Relaxed structures: amorphous SiO2/HfO2 with an oxide layer of 75% V and 25% Ag

Each slab has the added oxide between SiO2 below and HfO2 above. Learned potentials melted, quenched and relaxed it. DFT then relaxed only its middle, for up to 12 steps.

A slab (Ag2Hf24O112Si24V6), relaxed in r2SCAN:
168
Lattice="10.5 0 0 0 10.5 0 0 0 30" pbc="T T F"
O 0.666 5.363 5.336
O 9.705 2.914 5.418
O 2.442 7.147 5.705
O 10.183 0.298 5.845
O 4.953 0.424 5.776
O 7.594 1.298 5.856
O 0.193 8.203 5.942
O 2.316 9.972 5.942
Si 9.18 1.547 6.194
Si 10.303 4.247 6.151
O 4.221 5.457 6.184
Si 0.956 6.766 6.159
O 5.508 2.968 6.312
O 6.653 5.391 6.449
O 4.506 8.368 6.404
Si 0.749 9.684 6.408
Si 6.073 1.426 6.458
Si 3.874 9.891 6.479
O 9.153 5.271 6.61
Si 3.725 6.947 6.641
Si 5.353 4.503 6.829
O 0.578 3.699 7.473
Si 7.882 5.614 7.455
O 9.308 1.839 7.793
O 0.909 6.389 7.758
O 6.154 0.969 8.024
O 0.769 9.697 8.041
O 3.804 10.355 8.043
O 7.91 7.113 8.105
O 3.369 6.848 8.238
O 5.13 4.514 8.45
Si 10.492 2.656 8.568
O 7.689 4.542 8.676
O 1.204 1.643 8.946
Si 2.011 6.292 8.944
Si 4.909 0.551 8.993
Si 0.852 0.1 9.386
Si 6.332 4.766 9.558
O 2.09 4.844 9.65
Si 7.755 7.334 9.731
O 4.521 1.896 9.77
O 10.303 3.495 9.964
O 1.39 7.304 10.05
O 5.188 9.884 10.097
O 6.533 6.289 10.15
O 7.472 8.86 10.222
O 9.936 10.383 10.246
O 9.173 6.885 10.359
O 1.713 10.152 10.734
O 6.209 3.693 10.753
Si 1.029 4.253 10.755
Si 5.501 2.262 11.016
Si 0.135 7.005 11.038
Si 6.513 9.916 11.02
O 6.648 1.078 11.199
O 0.441 5.505 11.625
Si 0.295 9.879 11.589
O 1.878 3.234 11.678
O 0.098 8.309 12.009
O 4.471 2.402 12.244
O 6.54 9.358 12.551
Si 3.068 3.039 12.75
O 10.402 0.264 12.88
O 3.449 4.507 13.37
O 3.054 9.871 13.667
O 2.552 2.068 13.934
O 9.031 4.684 14.042
Si 6.539 9.758 14.116
O 5.948 0.798 14.216
O 8.108 2.175 14.592
V 2.677 0.48 14.722
Hf 9.75 0.773 14.676
O 5.33 3.418 14.823
Si 4.233 4.671 14.783
O 5.191 5.987 14.8
O 8.019 9.753 14.839
O 5.495 8.825 14.951
V 6.44 2.152 15.16
O 10.416 2.59 15.194
V 9.138 3.796 15.335
O 1.082 0.132 15.488
V 5.657 7.318 15.85
O 3.845 0.566 15.978
O 3.225 4.582 16.013
O 7.249 7.37 16.247
O 9.823 7.418 16.218
O 7.601 3.915 16.372
O 10.371 4.779 16.436
O 9.425 0.351 16.678
O 2.352 8.06 16.745
O 6.235 1.708 16.762
Hf 8.673 8.966 16.808
Si 10.17 6.223 17.184
O 4.818 7.09 17.282
Hf 1.817 4.168 17.419
O 2.121 2.179 17.48
Hf 0.733 0.611 17.686
Hf 4.179 1.287 17.838
V 6.714 3.604 17.952
O 1.125 6.284 17.966
V 1.896 8.256 18.236
O 0.133 9.014 18.16
O 7.644 9.232 18.396
O 2.382 10.088 18.403
O 5.143 3.016 18.498
O 6.441 5.285 18.51
O 9.168 6.085 18.467
O 4.931 10.257 18.672
O 3.252 4.801 18.801
O 7.832 3.047 18.973
O 0.582 3.954 18.975
Hf 4.623 6.333 19.189
O 10.459 0.725 19.432
O 3.345 7.929 19.382
O 3.457 1.638 19.94
Hf 7.778 6.191 19.912
Hf 0.358 5.606 20.084
O 6.09 7.385 20.115
O 0.865 7.544 20.096
Hf 7.049 9.223 20.312
Hf 3.588 10.026 20.259
Hf 10.401 9.312 20.42
Hf 3.528 3.626 20.495
O 8.661 7.855 20.466
Ag 0.144 2.441 20.744
O 4.998 4.93 20.824
Ag 7.839 2.145 20.951
O 9.023 5.093 20.971
O 1.719 10.049 21.05
O 8.635 10.309 21.03
O 1.927 4.796 21.068
O 5.411 10.162 21.1
O 0.05 3.597 22.675
O 3.553 3.594 22.67
O 7.051 3.598 22.67
O 0.058 8.848 22.657
O 3.553 8.846 22.668
O 7.052 8.848 22.661
O 0.056 0.877 22.854
O 3.557 0.873 22.867
O 7.054 0.876 22.861
O 0.058 6.122 22.859
O 3.555 6.122 22.86
O 7.056 6.125 22.858
Hf 5.305 5.008 23.149
Hf 1.805 10.259 23.146
Hf 8.805 10.263 23.14
Hf 1.806 5.007 23.154
Hf 8.804 5.01 23.154
Hf 5.306 10.26 23.151
Hf 0.058 7.599 24.243
Hf 7.056 7.598 24.246
Hf 0.054 2.342 24.255
Hf 3.556 2.345 24.256
Hf 7.055 2.347 24.254
Hf 3.557 7.593 24.25
O 1.805 3.639 24.63
O 5.303 3.639 24.625
O 8.798 3.643 24.632
O 1.8 8.891 24.621
O 5.308 8.888 24.623
O 8.806 8.893 24.611
O 1.801 1.196 24.674
O 5.308 1.197 24.682
O 8.807 1.199 24.671
O 1.808 6.448 24.675
O 5.306 6.447 24.674
O 8.807 6.453 24.673

A slab (Ag2Hf24O112Si24V6), relaxed in r2SCAN:
168
Lattice="10.5 0 0 0 10.5 0 0 0 30" pbc="T T F"
O 8.241 4.316 5.383
O 5.349 4.508 5.515
O 0.232 5.026 5.502
O 10.277 2.437 5.904
O 2.716 5.594 5.916
O 0.695 7.567 5.972
Si 9.689 3.949 6.088
Si 6.854 4.629 6.197
O 0.072 10.287 6.15
O 8.18 1.117 6.344
Si 1.188 6.043 6.319
O 2.595 9.152 6.331
Si 3.985 4.705 6.441
O 5.634 1.477 6.564
Si 0.996 9.025 6.639
Si 9.772 1.103 6.702
O 3.477 3.138 6.679
O 6.851 6.189 6.707
O 5.046 8.304 7.144
Si 7.044 1.832 7.259
O 6.988 3.467 7.349
Si 4.295 1.884 7.376
Si 3.743 9.258 7.48
Si 5.669 6.847 7.646
O 3.729 0.395 7.694
O 9.613 4.097 7.715
O 4.532 5.652 7.691
O 0.929 5.877 7.93
O 0.747 9.041 8.249
O 9.845 1.242 8.354
O 7.288 1.22 8.755
O 4.702 2.615 8.761
Si 10.188 5.199 8.754
O 3.22 8.6 8.873
O 8.35 9.107 8.894
O 8.946 6.193 9.038
Si 8.601 0.287 9.118
O 6.398 7.083 9.071
Si 7.968 7.535 9.47
Si 1.743 8.5 9.493
O 2.964 4.39 9.919
Si 3.889 2.99 10.142
O 0.357 4.712 10.119
O 1.699 7.002 10.201
O 2.892 1.657 10.276
Si 1.808 5.355 10.535
O 1.568 9.692 10.579
O 8.914 0.444 10.68
O 8.013 7.75 11.098
Si 2.018 0.651 11.152
O 4.862 3.109 11.36
O 0.694 1.489 11.517
Si 9.612 1.42 11.746
O 8.872 2.884 11.83
O 1.85 5.177 12.141
O 2.865 0.194 12.506
Si 7.785 8.143 12.658
Ag 4.894 4.353 12.948
O 7.495 9.673 13.067
O 9.388 0.754 13.213
O 6.474 7.32 13.199
Si 8.96 3.513 13.35
Si 1.234 4.619 13.514
O 9.07 7.619 13.547
O 0.079 3.485 13.555
O 3.723 8.061 13.559
O 8.57 5.062 13.715
V 2.817 9.563 13.828
V 7.798 0.705 14.069
O 5.997 0.944 14.209
O 8.005 2.55 14.247
O 2.477 3.857 14.219
O 0.553 5.932 14.217
V 5.136 7.271 14.327
O 1.289 9.304 14.263
Si 9.471 6.267 14.369
O 4.84 5.699 14.534
O 3.7 10.293 15.145
Si 4.915 0.85 15.398
O 8.231 0.236 15.617
O 4.139 2.252 15.588
Ag 9.978 9.114 15.583
Si 2.859 3.23 15.652
O 5.521 7.965 15.876
O 9.204 6.637 15.961
O 1.522 2.522 16.32
O 10.062 4.342 16.3
O 2.427 8.013 16.423
O 3.267 4.482 16.557
O 5.722 0.302 16.713
O 9.502 1.855 17.315
V 0.123 3.102 17.287
O 7.446 5.225 17.293
V 8.956 5.585 17.465
Hf 7.588 0.861 17.598
Hf 5.713 8.778 17.699
O 7.716 9.151 17.673
V 2.237 8.154 17.978
O 0.626 8.942 18.146
O 6.732 2.495 18.384
Hf 2.861 4.961 18.355
O 1.26 6.439 18.396
O 3.737 6.776 18.366
O 3.719 9.373 18.386
O 9.521 4.165 18.546
O 1.397 3.505 18.769
O 8.899 6.811 18.969
Hf 9.305 8.911 19.126
O 6.022 7.318 19.163
O 5.974 10.363 19.206
O 8.686 0.328 19.303
O 4.043 3.641 19.423
Hf 5.991 3.299 20.006
Hf 4.015 10.39 20.191
O 2.694 1.311 20.338
O 7.584 4.694 20.282
O 2.452 8.137 20.278
Hf 9.212 3.442 20.42
Hf 0.918 6.779 20.354
Hf 4.13 6.994 20.358
O 2.551 5.437 20.541
Hf 7.307 6.701 20.502
Hf 2.098 3.104 20.643
O 7.812 8.704 20.643
Hf 7.231 0.187 20.77
O 7.701 2.142 20.834
O 10.378 8.452 20.84
O 5.303 1.483 20.944
O 0.212 2.183 20.918
O 10.385 5.101 20.997
O 5.398 5.473 20.969
O 4.987 8.763 21.044
O 3.764 3.467 22.574
O 9.013 3.461 22.575
O 3.763 6.962 22.574
O 9.012 6.965 22.574
O 3.762 10.461 22.573
O 9.012 10.463 22.575
O 1.043 3.462 22.77
O 6.292 3.462 22.772
O 1.041 6.958 22.771
O 6.291 6.964 22.769
O 1.039 10.461 22.771
O 6.292 10.463 22.771
Hf 5.18 1.712 23.055
Hf 10.428 1.712 23.057
Hf 5.178 5.213 23.057
Hf 10.428 5.21 23.057
Hf 5.178 8.713 23.056
Hf 10.427 8.709 23.056
Hf 2.516 3.462 24.16
Hf 7.765 3.462 24.161
Hf 2.515 6.959 24.16
Hf 7.764 6.963 24.159
Hf 2.514 10.46 24.158
Hf 7.766 10.462 24.162
O 3.812 1.714 24.526
O 9.062 1.715 24.532
O 3.811 5.215 24.533
O 9.059 5.213 24.529
O 3.812 8.712 24.531
O 9.063 8.712 24.533
O 1.37 1.712 24.583
O 6.62 1.712 24.586
O 1.369 5.21 24.587
O 6.618 5.214 24.584
O 1.371 8.71 24.581
O 6.621 8.715 24.583

A slab (Ag2Hf24O112Si24V6), relaxed in r2SCAN:
168
Lattice="10.5 0 0 0 10.5 0 0 0 30" pbc="T T F"
O 6.974 1.133 5.422
O 1.548 0.157 5.646
O 4.211 0.313 5.603
O 9.504 0.503 5.612
O 8.792 3.213 5.612
Si 8.408 1.641 6.011
O 10.424 8.464 6.14
Si 5.689 0.572 6.273
Si 2.854 0.858 6.318
O 9.564 5.928 6.26
Si 0.152 10.073 6.306
O 3.076 2.492 6.393
O 7.142 5.053 6.539
Si 8.686 4.574 6.557
O 6.045 9.573 6.767
Si 9.586 7.378 7.037
O 8.088 7.968 7.136
O 4.683 4.481 7.156
O 5.433 1.809 7.309
Si 4.251 2.934 7.455
O 8.391 1.663 7.645
Si 5.97 5.375 7.602
O 5.741 6.997 7.682
Si 6.633 8.383 7.68
O 2.651 0.529 7.929
O 0.215 10.229 7.941
O 0.504 2.255 7.984
O 9.149 4.119 8.051
Si 9.465 2.589 8.447
Si 1.196 0.878 8.562
O 10.138 7.206 8.571
O 3.826 2.789 8.995
O 6.43 4.784 9.038
O 6.766 9.087 9.122
O 1.23 1.002 10.145
O 9.708 2.618 10.074
Si 10.086 7.293 10.182
Si 3.456 3.056 10.525
O 0.446 8.621 10.534
Si 6.183 9.691 10.524
O 1.886 3.498 10.559
Si 6.129 4.529 10.613
O 4.583 9.962 10.612
O 8.545 7.354 10.685
Si 0.684 2.418 10.793
O 6.855 0.615 10.918
O 4.526 4.242 10.939
O 6.988 3.247 11.066
O 0.214 6.052 11.056
O 6.486 5.872 11.431
O 3.662 1.759 11.463
O 6.446 8.546 11.622
Si 3.78 0.174 11.848
Si 7.337 7.222 11.761
Si 7.142 1.874 11.913
Si 0.994 9.096 11.991
O 2.389 9.895 11.994
O 0.552 2.152 12.357
O 8.59 1.632 12.513
Ag 3.784 5.868 12.523
Si 0.743 6.131 12.621
O 10.337 10.076 12.556
O 1.243 7.699 12.791
Si 10.01 1.088 13.009
O 1.802 5.007 13.09
O 6.141 2.026 13.198
O 4.53 0.071 13.293
O 7.84 7.196 13.299
O 10.1 5.851 13.803
O 5.142 7.083 13.832
Si 5.721 0.772 14.161
O 7.077 10.355 14.316
O 10.176 1.169 14.586
V 8.565 6.26 14.591
O 9.957 8.273 14.615
O 7.682 4.918 14.713
O 2.945 6.077 14.985
V 4.306 7.141 15.229
O 10.484 3.823 15.403
V 1.412 5.241 15.485
O 3.548 8.756 15.547
O 5.525 0.992 15.78
V 10.291 2.241 15.973
O 6.187 8.643 15.998
Ag 6.91 3.431 16.079
V 7.007 9.989 16.081
V 10.035 8.384 16.183
O 0.808 6.622 16.325
O 8.716 6.853 16.287
O 1.091 9.299 16.436
O 1.291 1.67 16.497
O 8.633 1.805 16.506
O 5.094 6.345 16.506
O 8.708 9.533 16.473
O 1.975 4.464 16.758
Si 2.652 9.174 16.81
O 3.158 10.449 17.733
O 2.839 8.007 17.981
O 6.741 10.479 17.96
O 6.644 2.472 18.237
O 10.271 2.607 18.227
O 6.872 5.147 18.186
O 10.177 7.85 18.25
O 3.316 2.471 18.338
O 10.181 5.296 18.308
O 10.26 0.142 18.421
Hf 4.995 1.278 18.413
O 6.79 7.695 18.382
Hf 8.536 1.218 18.491
Hf 1.475 1.298 18.521
O 3.322 5.539 18.526
Hf 5.213 6.302 18.53
Hf 1.425 6.351 18.477
Hf 8.502 6.428 18.564
Hf 6.712 9.091 19.747
O 4.912 10.207 19.73
Hf 6.798 3.788 19.795
Hf 3.272 3.897 19.8
Hf 10.231 3.882 19.796
Hf 3.206 9.018 19.797
Hf 10.227 9.136 19.791
O 1.63 10.218 19.933
O 8.386 10.192 19.939
O 1.475 4.927 19.995
O 5.113 4.885 20.047
O 8.475 4.973 20.092
O 4.891 7.668 20.149
O 5.042 2.341 20.213
O 1.479 2.437 20.223
O 8.501 2.406 20.179
O 1.503 7.635 20.18
O 8.542 7.685 20.236
O 3.239 3.546 21.886
O 6.75 3.544 21.888
O 10.247 3.546 21.889
O 3.243 8.793 21.881
O 6.751 8.793 21.883
O 10.245 8.794 21.882
O 3.241 1.017 22.08
O 6.747 1.016 22.078
O 10.243 1.017 22.083
O 3.245 6.266 22.081
O 6.743 6.264 22.077
O 10.242 6.265 22.081
Hf 1.493 2.132 22.372
Hf 4.994 2.13 22.365
Hf 8.495 2.134 22.37
Hf 1.493 7.38 22.363
Hf 4.995 7.38 22.366
Hf 8.494 7.382 22.363
Hf 3.242 4.794 23.472
Hf 6.743 4.796 23.471
Hf 10.243 4.795 23.474
Hf 3.243 10.041 23.467
Hf 6.746 10.045 23.468
Hf 10.243 10.042 23.469
O 1.495 3.498 23.848
O 4.99 3.499 23.836
O 8.498 3.499 23.847
O 1.496 8.745 23.837
O 4.995 8.748 23.836
O 8.497 8.748 23.839
O 1.492 0.688 23.898
O 4.994 0.689 23.89
O 8.493 0.691 23.897
O 1.492 5.941 23.895
O 4.995 5.942 23.898
O 8.49 5.943 23.895

A slab (Ag2Hf24O112Si24V6), relaxed in r2SCAN:
168
Lattice="10.5 0 0 0 10.5 0 0 0 30" pbc="T T F"
O 3.003 5.303 5.366
O 2.218 7.992 5.399
O 0.328 6.162 5.599
O 0.389 10.054 5.636
O 3.007 0.001 5.929
O 3.948 2.685 5.92
Si 1.937 6.441 5.904
O 8.006 0.011 6.057
O 5.602 4.932 6.146
O 9.13 8.247 6.125
Si 4.059 4.326 6.212
Si 1.809 9.397 6.161
O 8.254 5.712 6.364
Si 9.46 9.825 6.42
Si 9.542 6.713 6.477
Si 3.913 1.186 6.638
O 5.473 0.71 6.794
Si 6.841 5.403 7.143
Si 6.946 0.243 7.3
O 2.064 6.485 7.529
O 3.537 4.511 7.693
O 1.465 8.93 7.724
O 9.767 10.467 7.91
O 6.519 6.773 7.967
O 10.076 6.903 8.004
O 3.166 1.264 8.084
O 7.048 4.171 8.199
O 6.835 9.361 8.17
O 7.665 1.368 8.252
Si 1.074 7.456 8.364
Si 9.141 1.09 8.926
Si 6.793 7.977 9.026
O 10.055 2.446 9.162
Si 3.46 4.208 9.24
Si 3.032 0.553 9.519
O 2.077 3.401 9.518
O 4.846 3.432 9.501
O 3.573 9.528 9.55
Si 6.391 3.838 9.643
O 1.176 7.286 9.952
O 8.079 7.765 9.996
Si 0.568 3.332 10.104
O 3.508 5.556 10.105
O 5.591 8.053 10.097
O 1.565 0.547 10.254
O 8.952 0.398 10.364
O 0.043 4.84 10.378
O 3.982 1.395 10.51
O 6.51 5.201 10.503
O 7.041 2.66 10.57
Si 4.37 8.819 10.784
Si 0.585 6.235 11.073
O 0.712 2.602 11.581
Si 3.416 6.148 11.612
O 3.493 7.749 11.579
Si 8.374 7.652 11.609
Si 1.279 1.064 11.787
O 9.838 6.973 11.769
O 4.774 9.92 11.907
Si 8.946 0.168 11.959
Si 4.223 0.934 12.036
O 1.857 5.85 12.036
Si 6.345 5.415 12.104
Si 6.84 2.474 12.185
O 8.396 9.171 12.227
O 4.736 5.592 12.427
O 7.259 6.731 12.391
O 0.011 0.304 12.47
O 8.034 1.406 12.618
O 5.385 1.883 12.633
O 2.676 1.017 12.654
O 6.905 4.006 12.79
Ag 9.865 3.175 13.503
O 10.119 5.293 14.114
O 2.295 4.58 14.571
O 6.145 9.857 14.57
O 1.285 7.082 15.147
V 0.848 5.561 15.185
O 8.826 9.966 15.266
O 9.43 2.568 15.674
O 4.678 2.775 15.725
V 7.189 10.324 15.672
V 3.126 3.693 15.824
Ag 0.71 0.957 16.201
O 9.269 7.347 16.174
O 2.046 2.594 16.343
O 6.771 1.404 16.424
V 9.263 3.723 16.84
V 9.183 8.796 16.782
O 0.16 4.862 16.864
O 7.699 4.397 16.967
O 3.476 4.792 17.041
V 5.221 1.84 17.116
O 7.306 9.288 17.098
O 0.242 9.533 17.069
O 4.1 0.619 17.204
O 5.29 3.157 18.419
O 9.474 3.111 18.46
O 9.04 8.496 18.686
O 5.808 0.75 18.896
O 2.052 3.458 18.93
O 5.553 5.815 18.913
O 2.179 8.723 18.869
O 5.504 8.729 18.932
O 9.071 0.512 18.952
O 2.012 0.695 18.979
Hf 7.249 4.757 18.981
O 9.05 5.717 18.993
O 2.045 5.963 18.956
Hf 3.72 4.675 19.109
Hf 0.431 4.689 19.178
Hf 7.311 9.816 19.219
Hf 0.415 9.864 19.15
Hf 3.806 9.904 19.177
O 7.353 3.168 20.201
Hf 9.115 1.941 20.37
Hf 5.589 2.047 20.407
Hf 2.057 2.087 20.413
Hf 9.072 7.207 20.398
Hf 5.534 7.295 20.403
Hf 2.101 7.352 20.413
O 0.237 3.209 20.625
O 3.907 3.213 20.59
O 0.284 8.423 20.571
O 7.366 8.403 20.643
O 3.824 8.47 20.725
O 3.889 0.674 20.798
O 3.82 5.938 20.82
O 7.297 5.895 20.815
O 0.309 0.672 20.863
O 7.341 0.674 20.894
O 0.324 5.914 20.854
O 2.078 1.811 22.529
O 5.575 1.812 22.526
O 9.076 1.813 22.527
O 2.078 7.059 22.513
O 5.581 7.062 22.512
O 9.085 7.059 22.51
O 2.081 4.529 22.712
O 5.579 4.532 22.705
O 9.08 4.531 22.71
O 2.079 9.784 22.717
O 5.578 9.786 22.721
O 9.081 9.785 22.715
Hf 0.329 0.4 23.009
Hf 3.829 0.401 23.013
Hf 7.33 0.401 23.01
Hf 0.331 5.646 22.993
Hf 3.83 5.648 22.992
Hf 7.33 5.65 22.991
Hf 2.08 3.064 24.111
Hf 5.579 3.067 24.106
Hf 9.078 3.065 24.109
Hf 2.079 8.307 24.101
Hf 5.58 8.31 24.102
Hf 9.081 8.308 24.098
O 0.325 1.766 24.483
O 3.831 1.769 24.486
O 7.327 1.771 24.482
O 0.33 4.209 24.526
O 3.831 4.213 24.527
O 7.326 4.215 24.525
O 0.329 7.01 24.469
O 3.833 7.016 24.464
O 7.332 7.017 24.464
O 0.329 9.453 24.53
O 3.826 9.456 24.536
O 7.332 9.457 24.531

A slab (Ag2Hf24O112Si24V6), relaxed in r2SCAN:
168
Lattice="10.5 0 0 0 10.5 0 0 0 30" pbc="T T F"
O 2.867 2.865 5.534
O 5.545 3.432 5.5
O 0.218 3.483 5.495
O 0.972 0.906 5.632
O 7.656 1.917 5.569
O 0.403 8.743 5.689
O 8.999 10.304 5.689
O 10.279 6.094 5.806
O 8.203 4.44 5.905
Si 1.363 2.436 6.022
Si 7.058 3.302 6.117
O 2.228 7.192 6.218
Si 0.024 10.211 6.21
Si 9.795 4.607 6.256
Si 7.805 0.562 6.434
Si 4.264 2.882 6.38
Si 0.621 7.326 6.429
O 6.435 10.212 6.43
O 4.045 9.175 6.679
O 4.459 1.349 6.908
Si 3.308 7.849 7.227
Si 5.028 10.358 7.212
O 4.31 6.599 7.517
O 1.403 2.57 7.644
O 4.238 3.925 7.637
O 6.815 3.069 7.688
O 0.079 10.281 7.848
O 10.083 4.404 7.867
O 8.265 0.832 7.979
O 2.075 5.135 8.049
O 0.199 7.421 8.014
Si 3.682 5.298 8.271
Si 1.043 3.939 8.444
O 2.537 8.238 8.616
O 5.268 10.115 8.791
Si 9.358 0.05 8.9
Si 6.669 3.178 9.297
Si 1.164 7.729 9.273
O 8.574 9.199 9.368
O 5.318 2.286 9.467
O 6.676 4.726 9.758
O 3.949 5.301 9.849
Si 5.02 0.768 9.945
O 0.919 3.639 10.013
O 8.602 6.436 10.041
O 9.989 0.876 10.116
O 1.345 6.46 10.272
O 0.694 8.887 10.292
O 7.639 2.414 10.387
Si 8.292 8 10.419
O 3.544 1.012 10.623
O 6.736 7.63 10.743
Si 7.096 5.959 10.794
O 6.043 0.433 11.148
Si 4.226 5.102 11.415
Si 7.182 1.468 11.65
Si 0.704 3.462 11.599
Si 9.877 0.94 11.73
O 4.277 3.501 11.814
O 5.628 5.757 11.814
O 9.138 8.37 11.783
Si 0.192 8.788 11.838
Si 3.42 2.064 11.864
Si 1.502 6.233 11.864
O 10.002 2.514 12.107
O 1.932 2.56 12.11
O 8.389 0.533 12.158
O 3.033 5.847 12.236
O 0.624 4.928 12.291
O 7.876 5.513 12.283
O 0.351 10.31 12.416
O 1.049 7.621 12.61
O 6.738 2.307 12.942
O 4.003 1.418 13.21
V 6.884 5.741 13.672
Hf 5.251 2.606 14.131
O 6.284 7.355 14.137
O 5.728 4.597 14.169
O 8.075 5.639 14.93
O 5.187 9.454 15.038
O 8.208 8.854 15.21
V 6.357 8.5 15.498
O 3.586 2.665 15.631
O 5.801 1.455 15.716
O 0.354 8.887 15.896
Ag 2.659 9.044 15.865
O 3.031 6.659 16.085
O 7.934 3.107 16.163
Ag 1.403 5.308 16.321
V 9.36 8.868 16.492
O 4.889 4.672 16.686
Hf 8.425 4.935 16.732
V 4.263 1.753 16.833
O 5.682 7.354 16.788
O 3.465 0.349 16.896
O 9.284 0.239 17.01
Hf 7.481 1.404 16.95
O 10.305 4.118 17.035
V 4.363 6.217 16.997
O 9.322 7.045 17.078
O 6.841 9.675 17.168
O 5.945 2.191 18.085
O 6.947 5.041 18.198
O 3.562 2.685 18.386
O 9.382 8.833 18.545
O 8.672 2.139 18.639
O 3.934 5.783 18.701
Hf 5.245 3.969 18.754
O 9.259 5.461 18.815
O 4.407 9.06 18.838
Hf 10.162 0.242 18.897
V 9.986 7.156 18.914
O 0.926 1.853 19.033
Hf 10.258 3.548 18.955
Hf 6.331 9.072 18.992
O 1.155 6.816 19.083
O 1.321 9.703 19.16
O 6.812 7.292 19.783
O 6.767 0.28 19.884
O 1.397 4.12 19.98
Hf 2.602 2.354 20.082
Hf 2.951 9.287 20.077
Hf 7.675 5.584 20.155
Hf 2.611 5.713 20.249
O 6.56 3.804 20.309
Hf 7.611 1.982 20.406
O 9.37 7.158 20.52
O 3.534 0.615 20.6
O 9.297 0.636 20.626
O 9.102 3.792 20.636
O 3.888 3.996 20.559
O 3.408 7.442 20.741
O 0.435 2.191 22.224
O 5.684 2.19 22.223
O 0.437 5.691 22.226
O 5.687 5.692 22.225
O 0.436 9.19 22.224
O 5.686 9.19 22.225
O 3.157 2.188 22.419
O 8.408 2.188 22.418
O 3.157 5.687 22.42
O 8.409 5.687 22.42
O 3.158 9.186 22.42
O 8.408 9.187 22.42
Hf 4.271 0.438 22.707
Hf 9.521 0.438 22.707
Hf 4.271 3.937 22.708
Hf 9.523 3.937 22.708
Hf 4.273 7.437 22.709
Hf 9.522 7.438 22.708
Hf 1.686 2.186 23.808
Hf 6.935 2.186 23.808
Hf 1.686 5.686 23.811
Hf 6.936 5.686 23.81
Hf 1.686 9.184 23.81
Hf 6.936 9.185 23.808
O 0.39 0.44 24.181
O 2.831 0.436 24.23
O 5.639 0.441 24.181
O 8.081 0.435 24.231
O 0.39 3.94 24.182
O 2.832 3.936 24.234
O 5.64 3.94 24.18
O 8.082 3.936 24.233
O 0.389 7.441 24.184
O 2.831 7.434 24.233
O 5.639 7.44 24.183
O 8.081 7.435 24.232
